Relaxed structures from a DFT study of the aqueous equilibrium [ReO3(OH)(H2O)] ⇌ [ReO4]⁻ + H2O + H⁺

They can include metastable forms and fragments. Learned potentials proposed many of the starting structures.

A dissolved species (1 H, 4 O and 1 Re atoms, singlet), relaxed in B3LYP-D4 in a continuum of water:
6
pbc="F F F"
Re -0.147 -0.245 0.32
O 1.12 -0.137 1.463
O -1.649 -0.041 1.113
O -0.088 -1.794 -0.402
O -0.011 1.093 -0.956
H 0.774 1.124 -1.538

A dissolved species (3 H, 5 O and 1 Re atoms, singlet), relaxed in B3LYP-D4 in a continuum of water:
9
pbc="F F F"
Re 0.52 -0.447 -0.522
O 0.995 -1.068 -2.041
O 1.7 0.744 -0.151
O 0.632 -1.78 0.555
O -1.21 0.172 -0.969
O -0.514 0.458 1.463
H -1.452 0.083 -1.909
H 0.102 0.448 2.215
H -0.772 1.39 1.36

A dissolved species with 12 outer waters (27 H, 17 O and 1 Re atoms, singlet), relaxed in B3LYP-D4 in a continuum of water:
45
pbc="F F F"
Re 1.364 0.21 -3.426
O 2.003 0.311 -5.02
O 2.051 1.584 -2.644
O 2.013 -1.268 -2.832
O -0.438 0.346 -3.843
O 0.29 0.025 -1.31
H -1.2 -0.285 -3.507
H 0.96 0.007 -0.573
H -0.263 0.832 -1.116
O -1.785 -1.599 -0.554
H -2.28 -0.932 -0.02
H -0.948 -1.125 -0.78
O -2.858 0.5 0.873
H -2.265 0.588 1.669
H -3.766 0.587 1.199
O 0.528 -1.472 2.58
H 1.287 -1.809 3.115
H 0.092 -2.251 2.157
O -0.877 -3.439 1.269
H -1.233 -2.84 0.566
H -0.329 -4.084 0.797
O -1.69 2.842 -3.29
H -2.585 2.826 -3.662
H -1.268 2.019 -3.615
O -1.045 0.782 2.864
H -0.474 1.463 2.448
H -0.496 -0.037 2.846
O -1.249 2.138 -0.684
H -1.552 2.468 -1.564
H -2.003 1.679 -0.251
O 1.891 0.144 0.854
H 1.371 -0.455 1.45
H 1.569 1.048 1.076
O -2.346 -1.161 -3.161
H -3.177 -0.67 -3.265
H -2.277 -1.371 -2.191
O 2.867 -2.182 3.855
H 2.955 -1.853 4.762
H 3.435 -1.585 3.307
O 4.25 -0.549 2.108
H 4.657 0.23 2.514
H 3.466 -0.203 1.614
O 0.554 2.527 1.328
H 0.856 3.43 1.507
H -0.05 2.582 0.551

A dissolved species with 12 outer waters (27 H, 17 O and 1 Re atoms, singlet), relaxed in B3LYP-D4 in a continuum of water:
45
pbc="F F F"
Re 0.142 -2.328 -0.289
O 0.585 -3.382 -1.564
O 1.55 -2.289 0.714
O -1.185 -3.13 0.473
O -0.219 -0.818 -1.286
O -0.554 -0.647 1.252
H -0.043 -0.823 -2.345
H -0.629 -0.963 2.184
H 0.113 0.093 1.259
O 1.607 -2.163 3.542
H 0.649 -2.053 3.719
H 1.646 -2.302 2.574
O 2.655 0.372 3.47
H 2.423 0.841 4.285
H 2.281 -0.541 3.578
O 0.238 -0.729 -3.712
H -0.515 -0.299 -4.149
H 0.988 -0.052 -3.728
O -1.135 -1.598 3.782
H -1.389 -0.891 4.394
H -1.98 -1.93 3.388
O 2.945 0.61 -0.938
H 3.814 0.992 -0.744
H 2.38 0.862 -0.168
O 2.19 1.022 -3.557
H 1.743 1.897 -3.66
H 2.439 0.952 -2.604
O -3.288 -2.396 2.263
H -2.667 -2.8 1.625
H -3.473 -1.52 1.865
O -3.165 0.207 0.992
H -3.331 0.858 1.691
H -2.212 -0.033 1.09
O 0.78 3.342 -4.003
H 0.933 4.059 -3.371
H -0.159 3.063 -3.853
O 1.367 1.213 1.255
H 1.089 2.137 1.344
H 1.859 0.991 2.093
O -1.795 2.5 -3.566
H -2.026 1.749 -4.133
H -1.781 2.137 -2.644
O -1.546 1.622 -1.012
H -2.309 1.369 -0.46
H -1.015 0.798 -1.048

A dissolved species (4 O and 1 Re atoms, charge -1, singlet), relaxed in B3LYP-D4 in a continuum of water:
5
pbc="F F F"
Re 0 0 0
O -0.208 1.031 1.383
O -0.821 -1.507 0.273
O -0.665 0.775 -1.406
O 1.694 -0.299 -0.25

A dissolved species with 12 outer waters (24 H, 16 O and 1 Re atoms, charge -1, singlet), relaxed in B3LYP-D4 in a continuum of water:
41
pbc="F F F"
Re 1.602 -1.056 -0.433
O 1.134 -0.657 1.195
O 1.091 -2.671 -0.802
O 0.858 0.058 -1.547
O 3.327 -0.956 -0.578
O -2.844 -2.094 -2.657
H -2.467 -2.458 -1.812
H -3.582 -1.531 -2.379
O 3.248 -0.491 3.221
H 2.583 -0.623 2.521
H 2.982 0.359 3.638
O -1.243 1.85 -1.002
H -0.544 1.186 -1.18
H -1.694 1.969 -1.873
O -2.372 -1.598 1.783
H -2.36 -0.614 1.644
H -3.266 -1.797 2.1
O -0.921 -0.471 -3.754
H -0.26 -0.345 -3.045
H -1.594 -1.082 -3.361
O -2.258 1.913 -3.564
H -3.206 1.73 -3.643
H -1.812 1.042 -3.728
O 2.296 1.934 4.298
H 1.564 1.98 3.632
H 2.878 2.678 4.082
O -2.269 1.099 1.459
H -2.036 1.332 0.53
H -1.458 1.35 1.954
O 0.318 1.767 2.406
H 0.65 0.959 1.964
H 0.381 2.477 1.719
O 4.793 -3.387 -0.991
H 5.669 -3.233 -0.607
H 4.312 -2.549 -0.839
O -1.732 -3.119 -0.403
H -0.768 -3.019 -0.518
H -1.955 -2.555 0.379
O 0.218 3.669 0.425
H 1.048 3.846 -0.042
H -0.312 3.107 -0.193

A dissolved species with 12 outer waters (24 H, 16 O and 1 Re atoms, charge -1, singlet), relaxed in B3LYP-D4 in a continuum of water:
41
pbc="F F F"
Re -2.938 -0.515 -0.473
O -3.402 1.159 -0.617
O -3.213 -1.047 1.146
O -3.88 -1.472 -1.562
O -1.238 -0.691 -0.859
O -1.607 3.115 -1.777
H -2.306 2.488 -1.506
H -0.781 2.597 -1.647
O 0.624 2.64 1.399
H -0.114 3.281 1.254
H 0.25 1.948 1.996
O -3.574 2.737 1.738
H -3.592 2.158 0.948
H -4.449 3.154 1.759
O 0.567 1.476 -1.048
H 0.636 1.874 -0.138
H -0.054 0.725 -0.945
O 2.669 -0.128 -1.603
H 1.982 0.57 -1.435
H 3.333 0.275 -2.183
O -0.439 0.605 2.928
H -0.15 -0.207 2.433
H -0.052 0.515 3.811
O -1.494 4.334 0.763
H -2.251 3.865 1.183
H -1.533 4.029 -0.173
O 0.306 -1.539 1.43
H 1.27 -1.455 1.218
H -0.161 -1.328 0.599
O 2.985 -1.329 0.884
H 2.989 -0.902 -0.001
H 3.241 -2.267 0.718
O 0.778 -2.07 -2.299
H 1.517 -1.44 -2.137
H 0.01 -1.646 -1.867
O 3.502 -4.014 0.454
H 2.714 -4.219 -0.114
H 4.272 -4.193 -0.107
O 1.231 -4.413 -0.998
H 1.287 -5.099 -1.68
H 1.064 -3.567 -1.492

A dissolved species with 12 outer waters (24 H, 16 O and 1 Re atoms, charge -1, singlet), relaxed in B3LYP-D4 in a continuum of water:
41
pbc="F F F"
Re 1.652 -0.482 0.738
O 1.48 1.11 1.402
O 0.253 -1.437 1.146
O 1.802 -0.378 -0.985
O 3.08 -1.234 1.393
O -0.097 5.202 2.694
H -0.958 5.496 3.026
H -0.3 4.408 2.143
O -0.559 -2.892 -2.784
H -0.98 -3.556 -3.35
H -0.594 -3.274 -1.869
O -2.996 1.695 1.563
H -3.127 1.607 2.519
H -2.137 2.182 1.463
O -0.658 3.529 -1.5
H 0.007 4.184 -1.761
H -0.374 2.681 -1.937
O -0.71 -3.78 -0.2
H -1.673 -3.671 -0.021
H -0.297 -3.039 0.286
O -2.031 -0.568 -2.411
H -1.554 -1.415 -2.583
H -2.189 -0.569 -1.438
O -0.624 2.971 1.151
H 0.103 2.324 1.263
H -0.616 3.202 0.184
O -3.393 -3.185 0.306
H -3.162 -2.225 0.344
H -3.939 -3.281 -0.489
O 0.048 1.181 -2.638
H -0.738 0.576 -2.59
H 0.721 0.726 -2.097
O 5.01 -2.262 -0.476
H 4.356 -1.941 0.175
H 5.641 -2.774 0.05
O -2.362 -0.658 0.342
H -1.461 -0.861 0.663
H -2.631 0.173 0.811
O 5.367 0.354 2.109
H 6.054 0.059 1.492
H 4.583 -0.176 1.864

A dissolved species with 12 outer waters (24 H, 16 O and 1 Re atoms, charge -1, singlet), relaxed in B3LYP-D4 in a continuum of water:
41
pbc="F F F"
Re 1.517 -2.435 1.932
O 0.221 -1.659 2.79
O 0.872 -3.661 0.884
O 2.378 -1.256 0.99
O 2.612 -3.161 3.069
O -0.319 -1.344 -2.732
H 0.106 -1.529 -3.583
H 0.325 -0.795 -2.214
O 1.216 0.189 -1.109
H 1.86 0.859 -1.454
H 1.674 -0.301 -0.395
O -1.169 -3.407 -1.075
H -0.818 -2.727 -1.695
H -0.468 -3.516 -0.401
O -1.987 -0.227 1.81
H -1.631 0.375 1.109
H -1.209 -0.712 2.156
O -3.258 -1.919 -0.025
H -2.847 -1.375 0.685
H -2.53 -2.509 -0.336
O 2.903 2.114 -2.024
H 2.536 2.954 -1.645
H 2.837 2.219 -2.985
O 1.865 4.333 -0.836
H 0.878 4.25 -0.782
H 2.025 5.164 -1.308
O -2.737 -0.082 -2.065
H -1.952 -0.521 -2.46
H -3.042 -0.726 -1.382
O -1.136 1.321 -0.295
H -0.256 0.941 -0.546
H -1.76 0.921 -0.951
O -3.302 1.145 3.803
H -2.842 0.649 3.083
H -4.233 0.889 3.721
O -0.84 4.006 -0.615
H -1.303 4.254 -1.429
H -0.991 3.028 -0.521
O 5.248 -2.027 3.166
H 5.205 -1.301 2.526
H 4.353 -2.421 3.14

A dissolved species with 12 outer waters (24 H, 16 O and 1 Re atoms, charge -1, singlet), relaxed in B3LYP-D4 in a continuum of water:
41
pbc="F F F"
Re 0.977 0.358 -1.969
O 0.624 0.886 -0.336
O -0.11 -0.921 -2.426
O 0.796 1.688 -3.054
O 2.607 -0.228 -2.04
O -1.525 -2.448 -0.439
H -1.138 -2.012 -1.222
H -0.739 -2.806 0.047
O 2.969 -2.539 -0.364
H 3.51 -2.216 0.396
H 2.882 -1.754 -0.94
O -3.899 5.259 -2.205
H -4.22 5.626 -1.368
H -3.369 4.464 -1.944
O 1.194 -3.579 -2.552
H 1.818 -3.498 -1.811
H 0.734 -2.719 -2.56
O -2.42 3.044 -1.585
H -1.619 3.281 -1.066
H -2.92 2.425 -1.001
O 0.07 -1.224 2.92
H -0.271 -1.322 3.822
H -0.657 -0.816 2.389
O -1.629 -0.153 1.039
H -1.694 -0.999 0.522
H -0.89 0.316 0.601
O -3.769 1.271 0.07
H -3.032 0.755 0.483
H -4.203 1.726 0.807
O 0.657 -3.238 1.026
H 0.545 -2.593 1.757
H 1.458 -2.945 0.532
O 4.268 -1.346 1.742
H 3.522 -0.706 1.888
H 4.309 -1.874 2.554
O 2.158 0.366 2.032
H 1.458 -0.174 2.465
H 1.764 0.592 1.167
O -0.109 3.592 -0.104
H -0.326 3.792 0.819
H 0.219 2.669 -0.091

A dissolved species with 12 outer waters (24 H, 16 O and 1 Re atoms, charge -1, singlet), relaxed in B3LYP-D4 in a continuum of water:
41
pbc="F F F"
Re -0.183 -2.752 1.372
O 0.251 -1.505 2.498
O -1.017 -4.023 2.21
O -1.226 -2.09 0.143
O 1.251 -3.392 0.633
O 0.834 1.159 1.81
H 0.583 1.324 0.864
H 0.653 0.211 1.973
O -3.525 1.646 -1.318
H -4.461 1.887 -1.25
H -3.351 1.054 -0.539
O -2.977 0.096 0.838
H -2.515 0.687 1.479
H -2.344 -0.618 0.627
O -1.701 3.646 -1.039
H -1.875 4.111 -0.206
H -2.434 2.982 -1.122
O -0.328 -0.563 -2.093
H -0.619 -1.166 -1.381
H -0.202 0.302 -1.631
O -1.735 1.828 2.614
H -0.78 1.692 2.403
H -1.922 2.74 2.342
O 2.905 1.925 -1.501
H 3.234 1.611 -0.616
H 3.483 2.655 -1.767
O 0.249 1.755 -0.772
H -0.374 2.517 -0.873
H 1.126 2.026 -1.123
O 3.504 0.807 0.908
H 3.474 -0.128 0.587
H 2.629 0.95 1.333
O -2.17 -6.027 0.478
H -1.785 -5.358 1.078
H -2.31 -5.546 -0.352
O 2.416 -0.638 -2.579
H 2.628 0.292 -2.347
H 1.439 -0.698 -2.451
O 3.409 -1.711 -0.236
H 2.705 -2.292 0.112
H 3.06 -1.395 -1.107
